Relaxed structures: Fm-3m CsF(110) on F-43m InAs(110)

1 cell of CsF(110) on 1 of InAs(110), with [1-10] along [1-10]; the film is strained by +2.3% and +2.3% in the plane and −1.9% along its normal. The learned potential PET-MAD placed the film on the substrate, for up to three pairs of terminations. DFT then relaxed up to 6 Å on each side of the interface, with the rest of the substrate held and the rest of the film rigid, and the same atoms of each slab alone.

The interface (11 As, 9 Cs, 9 F and 11 In atoms), relaxed in r2SCAN+rVV10:
40
Lattice="4.3047 0 0 0 6.0877 0 0 0 53.76" pbc="T T F"
As 2.158 1.722 6.643
In 0.003 0.433 7.375
In 2.162 3.034 8.954
As 0.009 4.554 9.077
In 0.003 0.021 11.229
As 2.156 1.553 11.17
In 2.152 3.044 13.346
As 0 4.566 13.346
In 0 0 15.498
As 2.152 1.522 15.498
In 2.152 3.044 17.651
As 0 4.566 17.651
In 0 0 19.803
As 2.152 1.522 19.803
In 2.152 3.044 21.955
As 0 4.566 21.955
As 2.15 1.52 24.097
In 4.302 6.083 24.114
In 2.147 3.017 26.266
As 4.3 4.541 26.27
In 4.299 0.263 28.167
As 2.146 1.674 28.491
F 4.298 5.813 30.313
Cs 4.299 3.102 30.832
Cs 2.142 0.068 32.443
F 2.146 3.083 32.763
F 4.296 0.066 34.564
Cs 4.298 3.113 34.742
Cs 2.146 0.064 36.73
F 2.146 3.108 36.73
F 4.298 0.064 38.792
Cs 4.298 3.108 38.792
Cs 2.146 0.064 40.855
F 2.146 3.108 40.855
F 4.299 0.063 42.89
Cs 4.285 3.108 42.945
Cs 2.156 0.073 45.001
F 2.143 3.113 45.149
F 0.003 0.059 46.861
Cs 4.298 3.111 47.058

The strained slab of Fm-3m CsF(110) alone (9 Cs and 9 F atoms), relaxed in r2SCAN+rVV10:
18
Lattice="4.3047 0 0 0 6.0877 0 0 0 30.24" pbc="T T F"
Cs 4.289 3.125 6.911
F 4.295 0.042 7.056
F 2.139 3.113 8.797
Cs 2.144 0.072 8.916
F 4.297 0.06 11.05
Cs 4.3 3.105 11
Cs 2.147 0.053 13.067
F 2.147 3.097 13.067
F 4.299 0.053 15.13
Cs 4.299 3.097 15.13
Cs 2.147 0.053 17.192
F 2.147 3.097 17.192
F 4.3 0.052 19.227
Cs 4.286 3.097 19.282
Cs 2.158 0.061 21.338
F 2.144 3.102 21.486
F 0.004 0.048 23.199
Cs 4.3 3.099 23.396
